Relaxed point defects in CSi (R-3m)

Each is one defect in a periodic cell, named by the atoms that it adds and removes. Nearby atoms may have rearranged, and its site needn't be the most stable one. Unless it was free, the lattice is the bulk crystal's, which may come from another functional.

One Si vacancy (C90Si89, net moment 1 μB), relaxed in r2SCAN:
179
Lattice="4.6204 8.0027 0 4.6204 -8.0027 0 -1.5401 -0.8892 -25.466" pbc="T T T"
C -1.358 -0.784 -24.764
C 4.447 -0.79 -24.761
C 1.539 4.246 -24.761
C 4.62 -6.225 -24.666
C 3.074 -3.56 -24.655
C 1.54 -0.889 -24.666
C 3.081 1.779 -24.665
C 6.16 1.784 -24.655
C 4.625 4.442 -24.655
Si 3.06 -7.115 -23.996
Si 1.54 -4.446 -23.993
Si 4.616 -4.424 -23.997
Si -0.012 -1.795 -23.996
Si 3.097 -1.793 -23.997
Si 1.541 0.89 -24.003
Si 4.64 0.882 -23.997
Si 3.084 3.578 -23.997
C 3.082 -7.113 -22.12
C 1.54 -4.446 -22.112
C 4.621 -4.448 -22.12
C 0.001 -1.777 -22.12
C 3.079 -1.777 -22.12
C 1.54 0.889 -22.119
C 4.619 0.89 -22.12
C 3.08 3.555 -22.12
C 6.161 -1.778 -21.962
Si 4.621 -6.224 -21.492
Si 3.084 -3.554 -21.489
Si 6.16 -3.547 -21.505
Si 1.541 -0.889 -21.492
Si 4.628 -0.894 -21.505
Si 7.693 -0.894 -21.503
Si 3.081 1.779 -21.492
Si 6.16 1.774 -21.489
Si 4.616 4.448 -21.489
C 4.621 -6.225 -19.606
C 3.081 -3.556 -19.605
C 6.161 -3.566 -19.599
C 1.54 -0.888 -19.606
C 4.612 -0.884 -19.599
C 7.709 -0.884 -19.598
C 3.08 1.778 -19.605
C 6.161 1.778 -19.605
C 4.62 4.446 -19.605
Si 3.081 -5.335 -18.973
Si 1.54 -2.666 -18.973
Si 4.624 -2.665 -18.975
Si 0.001 0.001 -18.969
Si 3.079 0.001 -18.969
Si 6.16 -0.004 -18.975
Si 1.54 2.667 -18.969
Si 4.62 2.667 -18.973
Si 3.077 5.337 -18.975
C 3.081 -5.335 -17.078
C 1.54 -2.667 -17.078
C 4.621 -2.667 -17.078
C 0.002 0.001 -17.074
C 3.079 0.001 -17.074
C 6.161 0 -17.078
C 1.54 2.666 -17.074
C 4.62 2.667 -17.078
C 3.08 5.335 -17.078
Si 4.621 -6.224 -16.451
Si 3.081 -3.556 -16.454
Si 6.161 -3.557 -16.454
Si 1.54 -0.889 -16.451
Si 4.62 -0.889 -16.454
Si 7.701 -0.889 -16.454
Si 3.08 1.778 -16.451
Si 6.161 1.778 -16.454
Si 4.62 4.446 -16.454
C 4.62 -6.224 -14.563
C 3.08 -3.557 -14.565
C 6.161 -3.557 -14.565
C 1.54 -0.89 -14.563
C 4.62 -0.889 -14.565
C 7.701 -0.889 -14.565
C 3.081 1.779 -14.563
C 6.161 1.778 -14.565
C 4.621 4.446 -14.565
Si 3.08 -7.114 -13.927
Si 1.54 -4.446 -13.928
Si 4.62 -4.445 -13.927
Si 0 -1.779 -13.927
Si 3.081 -1.779 -13.927
Si 6.161 -1.778 -13.927
Si 1.54 0.889 -13.926
Si 4.621 0.889 -13.927
Si 3.08 3.557 -13.927
Si 4.62 -4.446 -11.543
Si 3.08 -1.779 -11.543
Si 6.16 -1.779 -11.543
Si 1.54 0.889 -11.543
Si 4.62 0.889 -11.543
Si 7.7 0.889 -11.543
Si 3.08 3.557 -11.543
Si 6.16 3.557 -11.544
Si 4.62 6.224 -11.543
C 3.08 -5.335 -10.9
C 1.54 -2.668 -10.9
C 4.62 -2.668 -10.9
C -0.001 0 -10.9
C 3.08 0 -10.9
C 6.16 0 -10.9
C 1.54 2.668 -10.9
C 4.62 2.667 -10.9
C 3.08 5.335 -10.9
Si 3.08 -5.335 -9.017
Si 1.54 -2.668 -9.017
Si 4.62 -2.668 -9.017
Si -0.001 0 -9.017
Si 3.08 0 -9.017
Si 6.16 0 -9.017
Si 1.54 2.667 -9.017
Si 4.62 2.667 -9.017
Si 3.08 5.335 -9.017
C 4.62 -6.225 -8.387
C 3.08 -3.557 -8.386
C 6.16 -3.557 -8.387
C 1.539 -0.889 -8.387
C 4.62 -0.889 -8.387
C 7.7 -0.889 -8.386
C 3.08 1.778 -8.388
C 6.16 1.778 -8.387
C 4.62 4.446 -8.387
Si 4.619 -6.225 -6.498
Si 3.08 -3.557 -6.496
Si 6.16 -3.556 -6.498
Si 1.539 -0.89 -6.498
Si 4.621 -0.89 -6.498
Si 7.7 -0.889 -6.496
Si 3.08 1.778 -6.499
Si 6.161 1.778 -6.498
Si 4.62 4.447 -6.498
C 3.08 -5.336 -5.86
C 1.539 -2.667 -5.86
C 4.621 -2.667 -5.86
C -0.001 0 -5.857
C 3.08 -0.001 -5.864
C 6.16 0 -5.857
C 1.539 2.668 -5.864
C 4.621 2.668 -5.864
C 3.08 5.335 -5.857
Si 3.08 -5.336 -3.976
Si 1.539 -2.667 -3.976
Si 4.621 -2.667 -3.976
Si -0.002 -0.001 -3.973
Si 3.08 -0.002 -3.984
Si 6.162 -0.001 -3.973
Si 1.539 2.668 -3.984
Si 4.621 2.668 -3.983
Si 3.08 5.337 -3.973
C 1.544 0.891 -3.352
C 4.616 0.891 -3.352
C 3.08 3.552 -3.352
C 4.621 -4.446 -3.349
C 3.08 -1.778 -3.349
C 6.16 -1.779 -3.339
C 7.701 0.889 -3.338
C 6.16 3.556 -3.349
C 4.62 6.224 -3.338
Si 4.617 -4.443 -1.461
Si 3.081 -1.783 -1.461
Si 1.556 0.898 -1.472
Si 4.608 0.896 -1.471
Si 3.08 3.543 -1.471
Si 6.164 3.559 -1.461
Si 6.152 -1.783 -1.447
Si 7.7 0.901 -1.446
Si 4.63 6.218 -1.446
C 3.081 -5.329 -0.805
C 1.545 -2.67 -0.805
C 4.616 -2.67 -0.805
C -0.006 -0.003 -0.774
C 3.081 -0.005 -0.796
C 6.168 -0.004 -0.777
C 1.536 2.671 -0.796
C 4.625 2.67 -0.795
C 3.081 5.344 -0.777
